Relaxed point defects in NbSeF9 (R3)

Each is one defect in a periodic cell, named by the atoms that it adds and removes. Nearby atoms may have rearranged, and its site needn't be the most stable one. Unless it was free, the lattice is the bulk crystal's, which may come from another functional.

Br in place of one Se atom (BrF72Nb8Se7, charge +1), relaxed in r2SCAN+rVV10:
88
Lattice="6.2576 -3.6129 9.5398 -6.2576 -3.6129 9.5398 0 -7.2257 -9.5398" pbc="T T T"
F 1.102 -8.648 -3.181
F -1.731 -7.482 -3.231
F 0.67 -5.581 -3.218
Br -0.004 -7.232 -2.152
F -0.882 -6.111 -1.171
F -0.557 -8.524 -1.148
F 1.37 -7.036 -1.121
F -3.247 -7.741 -0.652
F 2.066 -9.774 -0.643
F 1.167 -4.167 -0.649
F -4.696 -10.697 1.206
F 5.374 -9.531 1.203
F -0.668 -1.393 1.24
F 0.368 -9.883 1.5
F -2.482 -6.219 1.487
F 2.109 -5.555 1.516
F 2.905 -11.028 1.712
F -2.386 -9.264 1.666
F 2.953 -8.246 1.657
F -4.756 -7.834 1.699
F -0.561 -4.142 1.667
F 1.844 -2.78 1.685
Se -2.947 -10.513 2.678
Se 4.316 -8.129 2.673
Se -1.37 -3.039 2.684
F -1.597 -10.405 3.722
F 3.553 -7.017 3.724
F -1.947 -4.271 3.719
F 1.046 -8.496 3.816
F -1.566 -7.508 3.755
F 0.587 -5.737 3.775
F -3.633 -12.234 4.137
F 6.15 -7.869 4.112
F -2.552 -1.603 4.112
F 1.124 -11.351 4.208
F 3.52 -9.809 4.244
F -3.964 -8.979 4.236
F -4.129 -6.166 4.178
F 2.981 -4.185 4.173
F 0.465 -2.913 4.251
Nb 0.004 -7.236 4.75
Nb 2.653 -11.233 5.25
Nb -4.795 -7.528 5.246
Nb 2.139 -2.935 5.255
F -0.6 -8.663 5.991
F 1.532 -7.006 6
F -0.972 -5.997 5.955
F -5.912 -6.49 6.331
F 3.601 -2.498 6.337
F 2.362 -12.7 6.371
F -0.464 -11.354 6.537
F -2.714 -10.34 6.542
F 2.021 -9.965 6.486
F 4.044 -8.006 6.525
F -3.376 -7.591 6.479
F 3.814 -5.551 6.533
F -3.352 -4.752 6.535
F 1.371 -4.137 6.483
F -1.334 -3.329 6.532
Se -1.314 -10.249 7.525
Se 3.276 -6.84 7.518
Se -1.961 -4.586 7.512
F 0.644 -13.003 8.52
F -1.881 -11.482 8.561
F 4.632 -6.73 8.55
F -5.325 -4.921 8.555
F 4.652 -3.789 8.562
F -2.731 -3.478 8.559
F -2.586 -8.895 8.902
F 2.718 -8.619 8.891
F -0.147 -4.177 8.897
F 0.527 -10.178 8.999
F -2.825 -6.214 8.983
F 2.301 -5.289 9.012
Nb 2.19 -10.133 10.064
Nb -3.623 -7.661 10.064
Nb 1.426 -3.872 10.071
F 1.274 -8.752 11.166
F -1.963 -7.552 11.156
F 0.691 -5.362 11.17
F -1.239 -10.495 11.284
F 3.469 -6.677 11.276
F -2.212 -4.509 11.278
Se -0.003 -7.227 12.359
F -0.494 -8.564 13.311
F 1.401 -6.985 13.311
F -0.918 -6.135 13.312
Nb -0.002 -7.225 19.063

Br in place of one Se atom (BrF72Nb8Se7, charge -1), relaxed in r2SCAN+rVV10:
88
Lattice="6.2576 -3.6129 9.5398 -6.2576 -3.6129 9.5398 0 -7.2257 -9.5398" pbc="T T T"
F 1.113 -8.615 -3.47
F 0.689 -5.555 -3.451
F -1.891 -7.512 -3.097
Br -0.539 -7.381 -1.084
F -0.235 -9.223 -0.971
F -0.862 -5.581 -1.019
F -3.464 -7.73 -0.741
F 1.297 -4.121 -0.715
F 2.271 -9.884 -0.616
F 0.428 -7.196 0.379
F -4.687 -10.649 1.132
F 5.34 -9.586 1.143
F -0.615 -1.422 1.143
F -2.557 -6.287 1.421
F 0.457 -10.021 1.57
F -4.879 -7.863 1.608
F 2.236 -5.444 1.558
F 1.889 -2.656 1.554
F 2.999 -11.166 1.66
F -2.366 -9.201 1.682
F 2.931 -8.327 1.748
F -0.49 -4.145 1.702
Se -2.936 -10.469 2.689
Se 4.335 -8.165 2.724
Se -1.324 -3.035 2.699
F -1.543 -7.404 3.694
F -1.606 -10.326 3.754
F 1.005 -8.519 3.8
F 3.551 -7.071 3.777
F 0.676 -5.766 3.75
F -1.859 -4.264 3.76
F -3.503 -12.208 4.001
F 6.11 -7.761 3.999
F 2.932 -4.016 4.047
F 0.483 -2.975 4.048
F 1.309 -11.342 4.131
F -3.883 -8.912 4.07
F -4.201 -6.267 4.077
F 3.552 -9.788 4.244
F -2.465 -1.625 4.157
Nb 0.012 -7.224 4.727
Nb 2.089 -2.802 5.25
Nb 2.76 -11.241 5.336
Nb -4.839 -7.615 5.266
F -0.684 -8.621 5.949
F -0.935 -5.938 5.916
F 1.51 -7.043 6.013
F 2.183 -12.758 6.29
F -5.866 -6.403 6.275
F 3.646 -2.536 6.269
F 1.886 -9.954 6.42
F -3.317 -7.536 6.387
F 1.382 -4.142 6.387
F -1.339 -3.278 6.449
F -0.581 -11.362 6.455
F 4.074 -7.985 6.456
F 3.786 -5.539 6.468
F -3.311 -4.749 6.49
F -2.832 -10.334 6.556
Se -1.917 -4.539 7.447
Se -1.389 -10.25 7.474
Se 3.316 -6.836 7.473
F 4.712 -3.844 8.445
F 0.586 -12.958 8.469
F -1.923 -11.48 8.533
F 4.686 -6.677 8.475
F -5.236 -4.868 8.486
F -2.704 -3.454 8.509
F -2.52 -8.874 8.895
F 2.588 -8.587 8.899
F -2.719 -6.186 8.897
F -0.04 -4.488 8.949
F 0.398 -10.111 8.985
F 2.407 -5.363 8.987
Nb 2.079 -10.117 10.038
Nb -3.539 -7.592 10.036
Nb 1.491 -3.938 10.047
F -1.861 -7.421 11.078
F 1.187 -8.772 11.18
F 0.867 -5.469 11.198
F -1.323 -10.507 11.282
F 3.502 -6.786 11.292
F -2.119 -4.419 11.272
Se 0.042 -7.182 12.435
F -0.553 -8.474 13.393
F 1.453 -7.034 13.388
F -0.811 -6.02 13.355
Nb 0.015 -7.224 19.001

Br in place of one Se atom (BrF72Nb8Se7, charge -3), loosely relaxed in r2SCAN+rVV10:
88
Lattice="6.2576 -3.6129 9.5398 -6.2576 -3.6129 9.5398 0 -7.2257 -9.5398" pbc="T T T"
F 1.009 -8.536 -3.499
F -1.861 -7.398 -3.419
F 0.601 -5.541 -3.34
F 3.52 -9.611 -3.234
F 1.363 -3.712 -0.949
F -0.248 -10.362 -0.651
F 2.174 -10.085 -0.737
F -3.387 -7.728 -0.722
Br -0.288 -7.881 -0.484
F 2.356 -5.884 -0.465
F -0.553 -6.101 -0.413
F -0.7 -1.407 1.07
F -4.784 -10.674 1.174
F 5.24 -9.571 1.155
F 1.945 -2.737 1.272
F 2.827 -11.103 1.465
F -4.878 -7.907 1.611
F -2.557 -6.313 1.569
F 0.371 -10.349 1.714
F -2.43 -9.2 1.737
F 2.785 -8.219 1.684
F -0.536 -4.13 1.713
F 2.462 -5.138 1.807
Se -3.011 -10.511 2.687
Se 4.169 -8.148 2.684
Se -1.39 -3.017 2.685
F 0.916 -8.405 3.728
F -1.699 -10.39 3.778
F -1.659 -7.408 3.798
F 3.435 -7.049 3.769
F 0.534 -5.704 3.759
F -1.916 -4.232 3.768
F -3.612 -12.255 3.949
F 6.009 -7.892 4.01
F -4.306 -6.364 4.033
F 0.426 -2.961 4.039
F -2.656 -1.642 4.019
F 3.292 -9.748 4.087
F -4.029 -9.011 4.104
F 1.148 -11.339 4.214
F 2.894 -4.042 4.248
Nb -0.062 -7.173 4.766
Nb 2.701 -11.231 5.301
Nb -4.956 -7.659 5.28
Nb 1.979 -2.762 5.3
F -0.659 -8.705 5.889
F 1.455 -7.023 6.005
F -0.982 -5.977 6.022
F -5.972 -6.359 6.18
F 2.192 -12.728 6.324
F -3.384 -7.556 6.319
F 1.24 -4.085 6.44
F -0.652 -11.454 6.496
F 1.862 -9.972 6.457
F 4.05 -7.987 6.52
F -1.532 -3.132 6.493
F -2.781 -10.215 6.628
F 3.748 -5.544 6.567
F -3.272 -4.782 6.587
Se -1.301 -10.2 7.486
Se 3.282 -6.839 7.585
Se -1.95 -4.425 7.612
F 4.707 -3.717 8.345
F -5.3 -4.69 8.36
F 4.712 -6.782 8.517
F 0.571 -12.831 8.608
F -1.894 -11.318 8.64
F -2.883 -3.358 8.577
F -1.848 -8.305 8.675
F -2.73 -5.913 8.751
F 0.483 -10.075 9.018
F 2.751 -8.641 8.974
F 0.209 -5.509 9.049
F 2.686 -5.401 8.971
Nb -0.053 -14.4 9.454
Nb -3.463 -7.745 9.773
Nb 1.253 -4.106 9.902
Nb 2.145 -10.157 10.085
F -1.838 -7.183 10.906
F 1.226 -8.793 11.163
F -2.183 -4.412 11.233
F -1.408 -10.487 11.286
F 3.455 -6.813 11.273
F 1.051 -5.597 11.359
Se -0.059 -7.172 12.301
F -0.77 -8.461 13.228
F -0.93 -5.989 13.188
F 1.258 -7.112 13.42

Br in place of one Se atom (BrF72Nb8Se7, charge -2, atomic moments summing to 0.9 μB), loosely relaxed in r2SCAN+rVV10:
88
Lattice="6.2576 -3.6129 9.5398 -6.2576 -3.6129 9.5398 0 -7.2257 -9.5398" pbc="T T T"
Nb 0.021 -7.222 -9.377
F -2.301 -8.74 -5.363
F 0.758 -5.437 -3.303
F 1.172 -8.783 -3.097
F -1.969 -7.463 -3.033
Se 0.005 -7.235 -1.933
F 1.449 -4.122 -1.08
F -0.572 -8.531 -0.981
F 1.442 -7.108 -1.002
F -0.755 -6.067 -0.943
F 2.125 -9.826 -0.612
F -3.495 -7.55 -0.482
Nb 2.438 -3.968 0.53
F 0.297 -3.841 0.949
F -4.55 -10.48 1.184
F 5.383 -9.397 1.245
F -2.403 -6.027 1.449
F 0.454 -9.947 1.532
F 2.08 -5.566 1.469
F 2.961 -11.241 1.646
F -0.454 -1.125 1.63
F -4.575 -7.589 1.697
F 2.145 -2.493 1.695
F -2.306 -9.141 1.78
F 2.895 -8.453 1.834
Br -1.067 -4.031 2.409
Se -2.89 -10.431 2.723
Se 4.286 -8.175 2.79
F -1.581 -10.304 3.828
F 0.937 -8.567 3.805
F -1.509 -7.319 3.75
F 3.454 -7.099 3.839
F -2.186 -4.228 3.787
F 0.795 -5.805 3.91
F 1.318 -11.474 4.017
F -3.921 -8.887 4.115
F 6.192 -7.697 4.075
F 2.944 -4.087 4.084
F -3.549 -12.146 4.213
F 3.503 -9.771 4.213
F -4.061 -6.142 4.162
F 0.512 -2.818 4.198
Nb 0.04 -7.27 4.826
Nb 2.748 -11.334 5.238
Nb -4.756 -7.492 5.262
Nb 2.123 -2.882 5.271
F -0.707 -8.664 5.999
F -0.872 -5.981 6.025
F 1.554 -7.193 6.082
F 2.182 -12.811 6.258
F 1.84 -10.003 6.252
F -3.193 -7.531 6.326
F -5.769 -6.302 6.305
F 3.678 -2.606 6.312
F 1.415 -4.236 6.388
F 4.237 -7.978 6.464
F -3.357 -4.784 6.609
F -1.372 -3.337 6.577
F -0.564 -11.277 6.672
F -2.821 -10.316 6.662
F 3.881 -5.618 6.678
Se -1.424 -10.149 7.641
Se 3.364 -7.014 7.581
Se -1.961 -4.596 7.585
F 3.043 -8.914 8.387
F 0.541 -13.015 8.577
F -2.752 -3.484 8.612
F -1.912 -11.388 8.711
F 4.682 -6.858 8.663
F -5.309 -4.953 8.754
F 4.666 -3.924 8.782
F 2.212 -5.329 8.892
F -0.157 -4.098 8.863
F 0.503 -9.733 9.004
F -2.624 -8.845 8.952
F -2.782 -6.207 9.003
Nb 2.128 -9.709 10.124
Nb 1.454 -3.96 10.056
F 2.212 -7.755 10.291
F 0.612 -5.434 11.034
F -2.095 -7.63 11.086
F -1.487 -10.487 11.333
F -2.053 -4.362 11.316
F 0.715 -9.096 11.54
Se -0.12 -7.322 12.329
F 1.35 -7.111 13.182
F -0.888 -6.074 13.272
F -0.715 -8.471 13.449

Br in place of one Se atom (BrF72Nb8Se7, atomic moments summing to 0.9 μB), relaxed in r2SCAN+rVV10:
88
Lattice="6.2576 -3.6129 9.5398 -6.2576 -3.6129 9.5398 0 -7.2257 -9.5398" pbc="T T T"
F 0.684 -5.58 -3.364
F 1.092 -8.643 -3.338
F -1.79 -7.462 -3.098
Br -0.451 -7.287 -1.491
F -0.523 -9.055 -1.195
F -0.947 -5.597 -1.197
F 1.277 -4.231 -0.69
F 2.074 -9.787 -0.626
F -3.095 -7.622 -0.645
F 0.526 -7.164 -0.048
F -4.683 -10.712 1.155
F 5.398 -9.544 1.181
F -0.656 -1.399 1.174
F 0.376 -9.944 1.53
F -2.487 -6.143 1.503
F -4.732 -7.871 1.592
F 2.207 -5.516 1.556
F 1.878 -2.723 1.579
F 2.94 -11.04 1.708
F -2.351 -9.258 1.674
F 2.973 -8.234 1.672
F -0.488 -4.103 1.675
Se -2.94 -10.508 2.689
Se 4.351 -8.132 2.692
Se -1.32 -3.018 2.695
F -1.539 -7.515 3.672
F 3.58 -7.017 3.733
F 0.622 -5.799 3.719
F -1.876 -4.266 3.721
F -1.608 -10.387 3.755
F 1.062 -8.541 3.812
F 6.119 -7.836 4.008
F -3.586 -12.2 4.051
F -3.911 -8.969 4.115
F -4.193 -6.295 4.114
F 2.924 -4.034 4.117
F 0.462 -2.966 4.11
F 1.212 -11.347 4.206
F -2.484 -1.597 4.199
F 3.558 -9.795 4.301
Nb 0.003 -7.266 4.708
Nb 2.703 -11.225 5.313
Nb -4.84 -7.648 5.277
Nb 2.072 -2.811 5.29
F -0.642 -8.688 5.94
F -0.983 -6.016 5.893
F 1.495 -7.027 5.999
F -5.898 -6.453 6.272
F 3.624 -2.513 6.305
F 2.311 -12.707 6.394
F 4.006 -7.936 6.432
F -3.334 -7.579 6.416
F 1.359 -4.156 6.42
F -1.385 -3.38 6.418
F -0.525 -11.377 6.475
F 1.97 -9.954 6.501
F 3.776 -5.487 6.458
F -3.366 -4.833 6.502
F -2.772 -10.339 6.598
Se -1.961 -4.626 7.439
Se -1.323 -10.265 7.501
Se 3.27 -6.776 7.452
F 0.672 -12.981 8.5
F 4.65 -6.659 8.453
F -5.316 -4.909 8.495
F 4.673 -3.754 8.51
F -2.732 -3.523 8.492
F -1.848 -11.499 8.56
F 0.578 -10.199 8.948
F -2.489 -8.908 8.924
F 2.649 -8.54 8.903
F -2.76 -6.236 8.918
F -0.1 -4.329 8.935
F 2.379 -5.281 9.01
Nb 2.193 -10.077 10.069
Nb -3.549 -7.652 10.057
Nb 1.449 -3.9 10.078
F -1.887 -7.485 11.126
F 1.233 -8.771 11.18
F 0.794 -5.413 11.205
F -1.217 -10.502 11.284
F 3.506 -6.712 11.285
F -2.153 -4.486 11.288
Se 0.018 -7.201 12.439
F -0.539 -8.508 13.389
F 1.424 -7.005 13.397
F -0.865 -6.059 13.351
Nb 0.015 -7.217 19.024

Br in place of one Se atom (BrF72Nb8Se7, charge +1), relaxed in HSE06:
88
Lattice="6.2576 -3.6129 9.5398 -6.2576 -3.6129 9.5398 0 -7.2257 -9.5398" pbc="T T T"
F 1.099 -8.629 -3.192
F -1.715 -7.487 -3.237
F 0.657 -5.592 -3.223
Br -0.004 -7.231 -2.158
F -0.552 -8.507 -1.173
F -0.865 -6.123 -1.194
F 1.355 -7.044 -1.146
F 2.046 -9.793 -0.635
F -3.253 -7.715 -0.643
F 1.193 -4.174 -0.64
F -4.71 -10.698 1.213
F 5.382 -9.543 1.21
F -0.663 -1.382 1.244
F 0.366 -9.895 1.489
F -2.492 -6.212 1.476
F 2.121 -5.55 1.503
F 2.877 -11.039 1.693
F -2.392 -9.273 1.678
F 2.965 -8.249 1.669
F -4.751 -7.805 1.681
F -0.565 -4.13 1.679
F 1.87 -2.797 1.668
Se -2.957 -10.509 2.682
Se 4.317 -8.14 2.677
Se -1.361 -3.031 2.686
F -1.617 -10.406 3.714
F 3.562 -7.033 3.716
F -1.939 -4.252 3.71
F 1.031 -8.485 3.832
F -1.552 -7.5 3.772
F 0.585 -5.753 3.795
F -3.643 -12.219 4.14
F 6.143 -7.888 4.115
F -2.532 -1.599 4.117
F 1.16 -11.356 4.218
F 3.54 -9.828 4.247
F -3.993 -8.988 4.237
F -4.152 -6.194 4.188
F 2.97 -4.15 4.184
F 0.472 -2.884 4.252
Nb 0.005 -7.235 4.766
Nb 2.68 -11.24 5.247
Nb -4.816 -7.549 5.244
Nb 2.133 -2.907 5.253
F -0.59 -8.655 5.998
F 1.517 -7.002 6.011
F -0.968 -6.011 5.966
F -5.918 -6.513 6.321
F 3.586 -2.481 6.328
F 2.378 -12.697 6.359
F 2.051 -9.98 6.471
F 4.023 -7.99 6.54
F -3.406 -7.612 6.465
F 3.801 -5.555 6.549
F -3.342 -4.764 6.549
F 1.37 -4.1 6.468
F -1.341 -3.355 6.546
F -0.46 -11.341 6.552
F -2.69 -10.334 6.554
Se -1.302 -10.242 7.529
Se 3.262 -6.833 7.523
Se -1.961 -4.602 7.518
F 0.645 -13.019 8.536
F 4.61 -6.727 8.544
F -1.868 -11.465 8.554
F -5.342 -4.912 8.569
F 4.669 -3.779 8.574
F -2.724 -3.499 8.552
F -2.57 -8.894 8.907
F 2.711 -8.607 8.897
F -0.153 -4.191 8.902
F 0.541 -10.154 8.998
F -2.809 -6.237 8.983
F 2.272 -5.29 9.011
Nb 6.255 -3.612 9.534
Nb 2.191 -10.114 10.058
Nb -3.605 -7.671 10.059
Nb 1.408 -3.883 10.066
F 1.277 -8.742 11.149
F -1.954 -7.56 11.14
F 0.68 -5.362 11.157
F -1.242 -10.517 11.296
F 3.488 -6.668 11.287
F -2.231 -4.496 11.29
Se -0.002 -7.226 12.349
F -0.497 -8.55 13.292
F 1.389 -6.995 13.295
F -0.901 -6.14 13.295

Br in place of one Se atom (BrF72Nb8Se7, atomic moments summing to 0.9 μB), loosely relaxed in HSE06:
88
Lattice="6.2576 -3.6129 9.5398 -6.2576 -3.6129 9.5398 0 -7.2257 -9.5398" pbc="T T T"
F 1.096 -8.619 -3.362
F 0.673 -5.599 -3.386
F -1.757 -7.467 -3.102
Br -0.425 -7.282 -1.507
F -0.552 -9.011 -1.185
F -0.951 -5.635 -1.179
F 1.306 -4.237 -0.684
F 2.044 -9.801 -0.623
F -3.111 -7.586 -0.635
F 0.509 -7.175 -0.072
F -4.692 -10.714 1.148
F 5.408 -9.555 1.18
F -0.653 -1.386 1.172
F 0.373 -9.949 1.511
F -2.502 -6.125 1.495
F 2.212 -5.51 1.539
F -4.729 -7.837 1.577
F 1.905 -2.736 1.559
F 2.917 -11.042 1.686
F -2.36 -9.268 1.682
F 2.986 -8.233 1.677
F -0.495 -4.09 1.691
Se -2.952 -10.506 2.683
Se 4.352 -8.145 2.687
Se -1.313 -3.004 2.696
F -1.631 -10.391 3.741
F -1.521 -7.514 3.678
F 3.594 -7.039 3.723
F 0.615 -5.812 3.738
F -1.869 -4.237 3.717
F 1.054 -8.531 3.833
F -3.593 -12.19 4.047
F 6.113 -7.863 4.005
F -3.938 -8.978 4.106
F -4.216 -6.321 4.124
F 2.913 -4.009 4.127
F 0.472 -2.938 4.102
F 1.269 -11.354 4.228
F -2.454 -1.593 4.2
F 3.596 -9.817 4.303
Nb 0.001 -7.268 4.721
Nb 2.753 -11.231 5.322
Nb -4.86 -7.672 5.265
Nb 2.067 -2.787 5.28
F -0.636 -8.685 5.943
F -0.99 -6.033 5.897
F 1.474 -7.017 6.011
F -5.909 -6.49 6.257
F 3.605 -2.495 6.291
F 2.355 -12.707 6.386
F -3.369 -7.608 6.4
F 1.353 -4.112 6.405
F -1.39 -3.406 6.434
F -0.52 -11.368 6.492
F 2.013 -9.97 6.492
F 3.98 -7.926 6.456
F 3.765 -5.495 6.478
F -3.36 -4.841 6.516
F -2.747 -10.339 6.607
Se -1.962 -4.644 7.442
Se -1.312 -10.263 7.505
Se 3.251 -6.771 7.461
F 0.675 -12.998 8.507
F 4.619 -6.664 8.455
F -5.339 -4.906 8.502
F 4.687 -3.743 8.516
F -2.719 -3.545 8.487
F -1.84 -11.483 8.555
F -2.481 -8.913 8.929
F 2.632 -8.521 8.915
F -2.744 -6.257 8.915
F -0.107 -4.341 8.94
F 0.583 -10.172 8.955
F 2.353 -5.278 9.01
Nb 2.19 -10.052 10.067
Nb -3.53 -7.66 10.052
Nb 1.431 -3.91 10.074
F -1.882 -7.494 11.116
F 1.236 -8.757 11.174
F 0.787 -5.405 11.204
F -1.218 -10.523 11.293
F 3.523 -6.697 11.299
F -2.174 -4.475 11.293
Se 0.018 -7.198 12.444
F -0.546 -8.491 13.384
F 1.413 -7.019 13.396
F -0.846 -6.061 13.352
Nb 0.015 -7.217 19.026

Br in place of one Se atom (BrF72Nb8Se7, charge -1), loosely relaxed in HSE06:
88
Lattice="6.2576 -3.6129 9.5398 -6.2576 -3.6129 9.5398 0 -7.2257 -9.5398" pbc="T T T"
F 1.123 -8.59 -3.482
F 0.683 -5.564 -3.464
F -1.875 -7.515 -3.148
Br -0.532 -7.369 -1.08
F -0.222 -9.175 -0.965
F -0.826 -5.595 -0.971
F -3.479 -7.704 -0.733
F 1.343 -4.107 -0.721
F 2.255 -9.905 -0.596
F 0.422 -7.216 0.357
F -4.702 -10.648 1.132
F 5.344 -9.597 1.143
F -0.609 -1.414 1.136
F -2.578 -6.274 1.415
F 2.25 -5.438 1.532
F 1.933 -2.67 1.541
F 2.977 -11.181 1.649
F 0.448 -10.048 1.554
F -4.887 -7.83 1.591
F -2.384 -9.203 1.704
F -0.478 -4.129 1.724
F 2.937 -8.329 1.76
Se -2.955 -10.463 2.692
Se 4.331 -8.179 2.724
Se -1.306 -3.022 2.702
F -1.636 -10.329 3.748
F -1.533 -7.397 3.705
F 0.986 -8.51 3.809
F 3.56 -7.093 3.77
F 0.673 -5.785 3.763
F -1.841 -4.239 3.754
F -3.512 -12.192 4.01
F 6.1 -7.775 4.002
F 0.498 -2.951 4.05
F 1.326 -11.346 4.135
F -3.914 -8.917 4.067
F -4.218 -6.292 4.097
F 2.925 -3.987 4.076
F -2.465 -1.628 4.142
F 3.548 -9.809 4.221
Nb 0.007 -7.226 4.737
Nb 2.778 -11.249 5.322
Nb -4.861 -7.636 5.261
Nb 2.083 -2.771 5.252
F -0.685 -8.623 5.941
F -0.936 -5.951 5.917
F 1.492 -7.045 6.016
F 2.201 -12.753 6.269
F -5.87 -6.425 6.259
F 3.627 -2.516 6.267
F 1.912 -9.976 6.402
F -3.351 -7.562 6.374
F 1.38 -4.101 6.377
F -1.35 -3.296 6.45
F -0.587 -11.357 6.466
F 4.059 -7.98 6.477
F 3.78 -5.551 6.48
F -3.307 -4.758 6.503
F -2.813 -10.328 6.562
Se -1.918 -4.548 7.442
Se -1.382 -10.246 7.471
Se 3.304 -6.835 7.477
F 4.729 -3.833 8.447
F 0.581 -12.97 8.478
F -1.922 -11.462 8.522
F 4.663 -6.683 8.47
F -5.253 -4.853 8.492
F -2.687 -3.465 8.494
F -2.504 -8.878 8.896
F 2.581 -8.575 8.904
F -2.689 -6.204 8.893
F 0.402 -10.088 8.987
F 2.397 -5.363 8.987
F -0.042 -4.504 8.968
Nb 2.073 -10.094 10.032
Nb -3.51 -7.595 10.027
Nb 1.481 -3.96 10.05
F -1.853 -7.432 11.072
F 1.192 -8.762 11.175
F 0.874 -5.481 11.203
F -1.334 -10.527 11.295
F 3.537 -6.775 11.303
F -2.146 -4.401 11.284
Se 0.043 -7.186 12.441
F -0.559 -8.461 13.393
F 1.441 -7.054 13.392
F -0.791 -6.029 13.359
Nb 0.013 -7.221 19.007

Br in place of one Se atom (BrF72Nb8Se7, charge -2, atomic moments summing to 0.8 μB), loosely relaxed in HSE06:
88
Lattice="6.2576 -3.6129 9.5398 -6.2576 -3.6129 9.5398 0 -7.2257 -9.5398" pbc="T T T"
F -1.867 -7.475 -3.437
F 0.602 -5.553 -3.323
F 1.11 -8.572 -3.241
Br -0.151 -7.775 -0.881
F 1.273 -3.836 -0.856
F -0.177 -9.713 -0.689
F 2.26 -9.867 -0.608
F -3.193 -7.72 -0.64
F -0.606 -6.086 -0.614
F 2.212 -5.992 -0.344
F -0.698 -1.406 1.105
F -4.78 -10.718 1.178
F 5.284 -9.583 1.159
F 1.933 -2.837 1.338
F 2.856 -11.107 1.542
F -2.514 -6.256 1.534
F -4.813 -7.875 1.583
F 0.401 -10.111 1.682
F 2.856 -8.217 1.71
F -2.433 -9.243 1.751
F -0.536 -4.129 1.762
F 2.438 -5.211 1.878
Se -3.04 -10.515 2.712
Se 4.235 -8.183 2.699
Se -1.375 -2.998 2.706
F 0.973 -8.377 3.694
F -1.582 -7.412 3.714
F -1.731 -10.403 3.785
F 3.531 -7.084 3.78
F 0.556 -5.68 3.818
F -1.924 -4.196 3.77
F 6.029 -7.957 4.012
F -4.33 -6.396 4.034
F -2.647 -1.657 3.993
F -3.677 -12.181 4.055
F 3.328 -9.785 4.09
F -4.028 -9.022 4.117
F 1.171 -11.345 4.165
F 0.425 -2.858 4.176
F 2.901 -4.01 4.296
Nb -0.032 -7.195 4.731
Nb 2.699 -11.258 5.263
Nb -4.957 -7.682 5.276
Nb 2.01 -2.744 5.351
F -0.646 -8.713 5.831
F 1.461 -7.053 6.003
F -1.011 -6.047 5.974
F -5.993 -6.408 6.161
F 2.18 -12.742 6.275
F -3.404 -7.58 6.313
F 3.576 -2.395 6.306
F 1.898 -10 6.418
F -0.64 -11.453 6.477
F 1.297 -4.057 6.498
F -1.553 -3.333 6.545
F -2.748 -10.222 6.631
F 4.003 -7.991 6.566
F 3.743 -5.564 6.554
F -3.429 -4.856 6.573
Se -1.273 -10.211 7.463
Se 3.246 -6.83 7.562
Se -2.069 -4.647 7.555
F -5.375 -4.784 8.392
F 4.691 -3.71 8.408
F 4.622 -6.717 8.538
F 0.629 -12.913 8.599
F -1.854 -11.314 8.613
F -2.835 -3.548 8.603
F -1.968 -8.498 8.709
F -2.819 -6.11 8.78
F 0.603 -10.145 8.938
F 2.768 -8.626 8.931
F 2.451 -5.283 8.958
F -0.035 -4.898 9.018
Nb 6.215 -3.592 9.47
Nb -3.533 -7.852 9.83
Nb 1.33 -3.907 9.964
Nb 2.195 -10.138 10.064
F -1.849 -7.318 10.908
F 1.261 -8.785 11.107
F 0.922 -5.447 11.219
F -1.331 -10.546 11.312
F 3.496 -6.756 11.278
F -2.237 -4.442 11.298
Se -0.094 -7.172 12.232
F -0.75 -8.474 13.119
F -0.969 -6.032 13.13
F 1.222 -7.082 13.325

Br in place of one Se atom (BrF72Nb8Se7, charge -3), loosely relaxed in HSE06:
88
Lattice="6.2576 -3.6129 9.5398 -6.2576 -3.6129 9.5398 0 -7.2257 -9.5398" pbc="T T T"
F -2.252 -8.755 -5.364
F 0.599 -5.536 -3.75
F 1.124 -8.657 -3.534
F -3.647 -9.08 -3.141
F -1.663 -7.273 -3.149
Br -0.252 -7.145 -1.089
F 2.213 -10.115 -0.901
F -3.528 -7.436 -0.837
F 1.112 -4.258 -0.607
F -0.096 -9.981 -0.169
F 0.758 -7.172 0.373
F -4.649 -10.607 1.118
F 5.442 -9.485 1.052
F -0.592 -1.305 1.18
F 2.952 -11.083 1.315
F -4.78 -7.64 1.367
F 1.885 -2.68 1.491
F -2.29 -9.196 1.641
F -2.899 -5.931 1.556
F 2.222 -5.421 1.723
F -0.527 -4.122 1.716
F 2.957 -8.339 1.777
F 0.679 -10.474 1.991
Se -2.899 -10.414 2.642
Se 4.379 -8.129 2.67
Se -1.263 -2.961 2.714
F -1.413 -7.47 3.604
F -1.599 -10.309 3.722
F 1.109 -8.53 3.83
F 3.62 -7.094 3.777
F 0.71 -5.79 3.794
F -1.82 -4.141 3.796
F -3.85 -8.802 3.949
F -3.535 -12.143 3.964
F 3.045 -3.916 3.97
F 0.58 -2.988 3.97
F 3.65 -9.788 4.137
F -4.059 -6.172 4.174
F 1.48 -11.472 4.32
Nb 0.069 -7.274 4.732
Nb -4.827 -7.571 5.167
Nb 2.161 -2.777 5.199
Nb 2.984 -11.167 5.391
F -0.99 -5.998 5.816
F -0.655 -8.647 5.924
F 1.479 -7.048 6.047
F -5.827 -6.408 6.236
F 1.446 -4.168 6.219
F 3.718 -2.502 6.182
F 2.045 -9.857 6.363
F -3.396 -7.665 6.383
F -0.438 -11.349 6.546
F -2.693 -10.429 6.476
F 4.228 -7.903 6.542
F -3.25 -4.629 6.494
F 3.734 -5.557 6.596
F -1.126 -3.426 6.695
Se -1.34 -10.314 7.544
Se -1.864 -4.726 7.497
Se 3.363 -6.878 7.626
F 0.789 -13.107 8.333
F 4.807 -3.748 8.383
F -1.988 -11.582 8.462
F 4.756 -6.572 8.546
F -5.265 -4.957 8.571
F -2.569 -3.689 8.643
F -0.038 -5.041 8.735
F -2.879 -6.389 8.781
F 0.199 -10.512 8.915
F -2.752 -9.069 8.925
F 3.433 -8.662 8.867
F 2.43 -5.441 8.93
F 1.089 -8.268 8.975
Nb -6.193 -3.578 9.438
Nb 1.979 -9.747 9.834
Nb 1.285 -3.975 9.89
Nb -3.637 -7.704 10.028
F -1.919 -7.47 10.916
F 0.907 -5.67 11.009
F -1.411 -10.444 11.224
F -2.125 -4.405 11.27
F 0.924 -8.843 11.362
F 3.553 -6.636 11.356
Se 0.053 -7.155 12.351
F 1.516 -7.023 13.2
F -0.662 -5.902 13.289
F -0.059 -11.177 13.372
F -0.525 -8.321 13.473
